Relaxed structures: Fm-3m TiN(100) on Imma SiB3(110)

10 cells of TiN(100) on 2 of SiB3(110), with [011] along [001]; the film is strained by +3.6% and +0.7% in the plane and −0.6% along its normal. The learned potential PET-MAD placed the film on the substrate, for up to three pairs of terminations. DFT then relaxed up to 6 Å on each side of the interface, with the rest of the substrate held and the rest of the film rigid, and the same atoms of each slab alone.

The interface (168 B, 60 N, 56 Si and 60 Ti atoms), relaxed in r2SCAN+rVV10:
344
Lattice="6.1996 0 0 0 15.0688 0 0 0 50.4" pbc="T T F"
B 3.101 1.928 7.234
B 0.001 9.463 7.234
B 2.316 0.528 7.468
B 3.935 0.555 7.461
B 0.835 8.089 7.461
B 5.415 8.062 7.468
Si 0.012 3.077 7.8
Si 3.112 10.611 7.8
B 1.642 1.995 8.097
B 4.574 2.044 8.066
B 4.741 9.529 8.097
B 1.474 9.578 8.066
B 3.12 2.974 8.607
B 0.041 7.028 8.583
B 0.021 10.509 8.607
B 3.14 14.563 8.583
Si 2.719 4.936 8.678
Si 5.818 12.47 8.678
Si 0.414 5.079 8.769
Si 3.514 12.613 8.769
B 4.592 0.47 9.048
B 1.492 8.004 9.048
B 1.708 0.424 9.079
B 4.807 7.958 9.079
Si 3.153 7.031 9.521
Si 0.053 14.565 9.521
B 2.152 1.993 9.827
B 4.097 2.023 9.799
B 5.251 9.528 9.827
B 0.997 9.558 9.799
B 3.149 0.516 10.11
B 0.049 8.051 10.11
B 0.035 4.181 10.579
B 3.135 11.715 10.579
B 0.981 2.669 10.911
B 5.246 2.708 10.885
B 2.147 10.243 10.885
B 4.081 10.204 10.911
Si 3.107 5.145 11.097
Si 0.007 12.679 11.097
B 4.816 4.279 11.598
B 1.716 11.814 11.598
B 1.422 4.216 11.655
B 4.522 11.75 11.655
Si 0.409 7.19 11.948
Si 3.509 14.724 11.948
B 6.187 1.797 12.121
B 0.021 5.193 12.102
B 3.087 9.331 12.121
B 3.121 12.727 12.102
Si 2.724 7.328 12.228
Si 5.824 14.863 12.228
B 1.388 2.717 12.628
B 4.781 2.771 12.592
B 1.681 10.306 12.592
B 4.488 10.252 12.628
Si 3.084 1.88 13.185
Si 6.184 9.415 13.185
B 0.963 4.289 13.339
B 5.237 4.322 13.316
B 4.062 11.823 13.339
B 2.137 11.857 13.316
B 6.184 2.831 13.665
B 3.084 10.366 13.665
B 3.084 6.473 14.031
B 6.184 14.008 14.031
B 2.137 4.982 14.379
B 4.062 5.015 14.357
B 0.963 12.55 14.357
B 5.237 12.517 14.379
Si 6.184 7.424 14.511
Si 3.084 14.958 14.511
B 1.681 6.533 15.104
B 4.488 6.587 15.068
B 1.388 14.121 15.068
B 4.781 14.067 15.104
Si 5.806 1.958 15.459
Si 2.706 9.492 15.459
B 3.116 4.119 15.599
B 3.084 7.5 15.573
B 0.016 11.654 15.599
B 6.184 15.034 15.573
Si 3.494 2.127 15.713
Si 0.394 9.661 15.713
B 1.712 5.032 16.104
B 4.519 5.086 16.068
B 1.419 12.621 16.068
B 4.812 12.566 16.104
Si 0.016 4.195 16.661
Si 3.116 11.73 16.661
B 2.137 6.604 16.815
B 4.062 6.637 16.792
B 5.237 14.138 16.815
B 0.963 14.171 16.792
B 3.116 5.146 17.141
B 0.016 12.68 17.141
B 3.116 1.254 17.507
B 0.016 8.788 17.507
B 5.237 7.33 17.833
B 2.137 14.865 17.833
B 0.963 7.297 17.855
B 4.062 14.831 17.855
Si 0.016 2.204 17.987
Si 3.116 9.739 17.987
B 1.712 1.367 18.544
B 4.812 8.902 18.544
B 4.519 1.313 18.58
B 1.419 8.848 18.58
Si 3.494 4.273 18.935
Si 0.394 11.807 18.935
B 3.116 2.28 19.049
B 0.016 9.815 19.049
B 6.184 6.434 19.075
B 3.084 13.968 19.075
Si 5.806 4.441 19.189
Si 2.706 11.976 19.189
B 4.781 7.401 19.544
B 1.681 14.935 19.544
B 1.388 7.347 19.58
B 4.488 14.881 19.58
Si 3.084 6.51 20.137
Si 6.184 14.044 20.137
B 2.137 1.417 20.268
B 4.062 1.384 20.291
B 0.963 8.919 20.291
B 5.237 8.952 20.268
B 6.184 7.461 20.617
B 3.084 14.995 20.617
B 6.184 3.568 20.983
B 3.084 11.103 20.983
B 0.963 2.111 21.309
B 5.237 2.077 21.331
B 2.137 9.612 21.331
B 4.062 9.645 21.309
Si 3.084 4.519 21.463
Si 6.184 12.053 21.463
B 1.388 3.682 22.02
B 4.488 11.217 22.02
B 4.781 3.628 22.056
B 1.681 11.162 22.056
Si 5.806 6.588 22.411
Si 2.706 14.122 22.411
B 6.184 4.595 22.525
B 3.084 12.13 22.525
B 0.016 1.214 22.551
B 3.116 8.749 22.551
Si 3.494 6.756 22.665
Si 0.394 14.291 22.665
B 1.419 2.182 23.02
B 4.519 9.716 23.02
B 4.812 2.127 23.056
B 1.712 9.662 23.056
Si 3.116 1.29 23.613
Si 0.016 8.825 23.613
B 0.963 3.732 23.744
B 4.062 11.267 23.744
B 5.237 3.699 23.767
B 2.137 11.233 23.767
B 0.016 2.241 24.093
B 3.116 9.776 24.093
B 3.116 5.883 24.459
B 0.016 13.418 24.459
B 2.137 4.425 24.785
B 4.062 4.392 24.807
B 0.963 11.926 24.807
B 5.237 11.96 24.785
Si 0.016 6.834 24.939
Si 3.116 14.368 24.939
B 4.511 5.948 25.537
B 1.712 5.997 25.496
B 1.415 13.476 25.544
B 4.812 13.531 25.496
Si 0.37 1.377 25.898
Si 3.462 8.927 25.907
B 3.077 3.531 26.015
B 3.106 6.926 26.009
B 6.184 11.056 26.035
B 0.01 14.448 26.019
Si 2.688 1.54 26.133
Si 5.785 9.063 26.199
B 4.479 4.442 26.532
B 1.67 4.499 26.468
B 1.391 11.966 26.544
B 4.779 12.022 26.485
Si 6.191 3.616 27.077
Si 3.102 11.105 27.078
B 2.129 6.041 27.217
B 4.033 6.008 27.244
B 5.229 13.564 27.23
B 0.948 13.532 27.254
B 3.052 4.529 27.537
B 6.168 12.068 27.582
B 3.067 0.661 27.924
B 6.157 8.18 28.027
B 0.966 6.705 28.3
B 5.184 6.678 28.324
B 2.122 14.236 28.3
B 4.039 14.261 28.28
Si 6.159 1.69 28.521
Si 3.051 9.238 28.692
B 1.649 0.735 28.993
B 4.479 0.774 28.966
B 4.728 8.226 29.11
B 1.385 8.265 29.079
Si 2.698 3.68 29.312
B 3.07 1.719 29.431
Si 5.838 11.257 29.445
B 6.187 5.75 29.481
B 3.083 13.355 29.543
B 6.163 9.223 29.584
Si 3.469 11.344 29.552
Si 0.337 3.745 29.66
B 1.443 6.705 30.043
B 1.658 14.33 30.004
B 4.518 14.372 29.985
B 4.739 6.663 30.067
B 2.213 0.817 30.627
B 3.948 0.845 30.623
Si 6.181 13.468 30.629
Si 3.103 5.508 30.681
B 0.867 8.235 30.746
B 5.29 8.211 30.756
B 6.196 6.751 30.918
B 3.089 14.378 31.067
N 3.09 5.039 32.489
N 3.092 13.898 32.537
N 6.185 13.87 32.512
Ti 4.718 0.46 32.647
Ti 1.464 6.609 32.596
Ti 4.732 6.604 32.602
Ti 1.457 0.451 32.66
N 6.184 1.906 32.7
Ti 1.448 3.361 32.718
Ti 4.711 3.368 32.73
Ti 1.537 9.432 32.729
Ti 4.635 9.427 32.735
N 3.087 10.914 32.727
N 6.191 10.893 32.734
N 3.083 2.031 32.805
N 6.185 4.881 32.768
N 3.088 7.97 32.806
Ti 1.546 12.309 32.794
Ti 4.641 12.302 32.792
N 6.193 8.02 33.061
Ti 3.084 1.854 34.737
N 1.534 3.431 34.735
N 4.639 3.43 34.735
N 1.547 0.409 34.758
N 4.627 0.409 34.755
Ti 6.186 1.905 34.812
Ti 3.086 4.973 34.761
Ti 6.19 5 34.757
N 1.55 6.438 34.776
N 4.628 6.439 34.778
Ti 3.089 7.927 34.826
N 1.547 9.452 34.825
N 4.63 9.451 34.824
Ti 6.187 10.941 34.841
N 1.536 12.454 34.76
N 4.641 12.453 34.761
Ti 3.093 13.972 34.768
Ti 6.185 13.965 34.778
Ti 6.189 7.919 34.897
Ti 3.087 10.968 34.851
Ti 1.542 12.463 36.848
Ti 4.633 12.463 36.849
Ti 1.545 0.418 36.88
Ti 4.63 0.42 36.881
N 3.087 1.921 36.884
N 6.187 1.914 36.907
Ti 1.543 3.429 36.855
Ti 4.629 3.43 36.854
N 3.087 4.927 36.871
N 6.188 4.92 36.883
Ti 1.565 6.408 36.914
Ti 4.612 6.408 36.914
N 3.088 7.934 36.923
Ti 1.554 9.464 36.916
Ti 4.622 9.464 36.914
N 3.088 10.957 36.922
N 6.188 10.956 36.926
N 3.087 13.978 36.874
N 6.187 13.976 36.87
N 6.188 7.939 36.964
N 1.54 0.409 38.971
N 4.639 0.409 38.971
Ti 3.086 1.917 38.996
Ti 6.186 1.917 38.996
N 1.54 3.423 38.971
N 4.639 3.423 38.971
Ti 3.086 4.93 38.996
Ti 6.186 4.93 38.996
N 1.54 6.437 38.971
N 4.639 6.437 38.971
Ti 3.086 7.944 38.996
Ti 6.186 7.944 38.996
N 1.54 9.45 38.971
N 4.639 9.45 38.971
Ti 3.086 10.958 38.996
Ti 6.186 10.958 38.996
N 1.54 12.464 38.971
N 4.639 12.464 38.971
Ti 3.086 13.972 38.996
Ti 6.186 13.972 38.996
Ti 1.538 0.408 41.064
Ti 4.638 0.408 41.064
N 3.09 1.915 41.084
N 6.19 1.915 41.084
Ti 1.538 3.422 41.064
Ti 4.638 3.422 41.064
N 3.09 4.929 41.084
N 6.19 4.929 41.084
Ti 1.538 6.436 41.064
Ti 4.638 6.436 41.064
N 3.09 7.943 41.084
N 6.19 7.943 41.084
Ti 1.538 9.45 41.064
Ti 4.638 9.45 41.064
N 3.09 10.957 41.084
N 6.19 10.957 41.084
Ti 1.538 12.463 41.064
Ti 4.638 12.463 41.064
N 3.09 13.971 41.084
N 6.19 13.971 41.084
Ti 3.09 1.915 43.044
Ti 6.19 1.915 43.044
Ti 3.09 4.928 43.044
Ti 6.19 4.928 43.044
Ti 3.09 7.942 43.044
Ti 6.19 7.942 43.044
Ti 3.09 10.956 43.044
Ti 6.19 10.956 43.044
Ti 3.09 13.97 43.044
Ti 6.19 13.97 43.044
N 1.542 0.41 43.205
N 4.642 0.41 43.205
N 1.542 3.423 43.205
N 4.642 3.423 43.205
N 1.542 6.437 43.205
N 4.642 6.437 43.205
N 1.542 9.451 43.205
N 4.642 9.451 43.205
N 1.542 12.465 43.205
N 4.642 12.465 43.205

The strained slab of Fm-3m TiN(100) alone (60 N and 60 Ti atoms), relaxed in r2SCAN+rVV10:
120
Lattice="6.1996 0 0 0 15.0688 0 0 0 24" pbc="T T F"
N 3.084 1.908 6.738
N 6.184 1.907 6.738
N 3.084 4.921 6.738
N 6.184 4.922 6.738
N 3.084 7.935 6.738
N 6.184 7.935 6.738
N 3.085 10.949 6.738
N 6.184 10.949 6.738
N 3.084 13.963 6.738
N 6.184 13.963 6.738
Ti 1.534 0.401 6.893
Ti 4.634 0.4 6.893
Ti 1.535 3.414 6.893
Ti 4.634 3.414 6.893
Ti 1.534 6.428 6.893
Ti 4.634 6.428 6.893
Ti 1.534 9.442 6.893
Ti 4.634 9.441 6.893
Ti 1.534 12.456 6.893
Ti 4.634 12.455 6.893
N 1.534 0.401 8.851
N 4.634 0.4 8.85
Ti 3.084 1.907 8.887
Ti 6.184 1.908 8.887
N 1.534 3.414 8.85
N 4.634 3.414 8.85
Ti 3.084 4.921 8.887
Ti 6.184 4.921 8.887
N 1.534 6.428 8.85
N 4.634 6.428 8.85
Ti 3.083 7.935 8.887
Ti 6.185 7.935 8.887
N 1.534 9.442 8.851
N 4.634 9.442 8.85
Ti 3.083 10.949 8.887
Ti 6.185 10.949 8.887
N 1.534 12.456 8.851
N 4.634 12.456 8.85
Ti 3.083 13.963 8.887
Ti 6.185 13.963 8.887
Ti 1.534 0.401 10.936
Ti 4.634 0.401 10.936
Ti 1.534 3.414 10.936
Ti 4.634 3.414 10.936
Ti 1.535 6.428 10.936
Ti 4.634 6.428 10.936
Ti 1.534 9.442 10.936
Ti 4.634 9.441 10.936
Ti 1.534 12.456 10.936
Ti 4.634 12.456 10.936
N 3.084 1.908 10.979
N 6.184 1.907 10.979
N 3.085 4.921 10.979
N 6.184 4.921 10.979
N 3.084 7.935 10.979
N 6.184 7.935 10.979
N 3.085 10.949 10.979
N 6.184 10.949 10.979
N 3.085 13.963 10.979
N 6.184 13.963 10.979
N 1.536 0.401 13.036
N 4.636 0.401 13.036
N 1.536 3.415 13.036
N 4.636 3.415 13.036
N 1.536 6.428 13.036
N 4.636 6.428 13.036
N 1.536 9.442 13.036
N 4.636 9.442 13.036
N 1.536 12.456 13.036
N 4.636 12.456 13.036
Ti 3.083 1.908 13.061
Ti 6.183 1.908 13.061
Ti 3.083 4.922 13.061
Ti 6.183 4.922 13.061
Ti 3.083 7.936 13.061
Ti 6.183 7.936 13.061
Ti 3.083 10.95 13.061
Ti 6.183 10.95 13.061
Ti 3.083 13.963 13.061
Ti 6.183 13.963 13.061
Ti 1.535 0.4 15.129
Ti 4.635 0.4 15.129
N 3.086 1.907 15.149
N 6.186 1.907 15.149
Ti 1.535 3.414 15.129
Ti 4.635 3.414 15.129
N 3.086 4.921 15.149
N 6.186 4.921 15.149
Ti 1.535 6.428 15.129
Ti 4.635 6.428 15.129
N 3.086 7.935 15.149
N 6.186 7.935 15.149
Ti 1.535 9.441 15.129
Ti 4.635 9.441 15.129
N 3.086 10.948 15.149
N 6.186 10.948 15.149
Ti 1.535 12.455 15.129
Ti 4.635 12.455 15.129
N 3.086 13.962 15.149
N 6.186 13.962 15.149
Ti 3.087 1.906 17.109
Ti 6.186 1.906 17.109
Ti 3.087 4.92 17.109
Ti 6.186 4.92 17.109
Ti 3.087 7.934 17.109
Ti 6.186 7.934 17.109
Ti 3.087 10.948 17.109
Ti 6.186 10.948 17.109
Ti 3.087 13.961 17.109
Ti 6.186 13.961 17.109
N 1.539 0.401 17.27
N 4.639 0.401 17.27
N 1.539 3.415 17.27
N 4.639 3.415 17.27
N 1.539 6.429 17.27
N 4.639 6.429 17.27
N 1.539 9.443 17.27
N 4.639 9.443 17.27
N 1.539 12.456 17.27
N 4.639 12.456 17.27
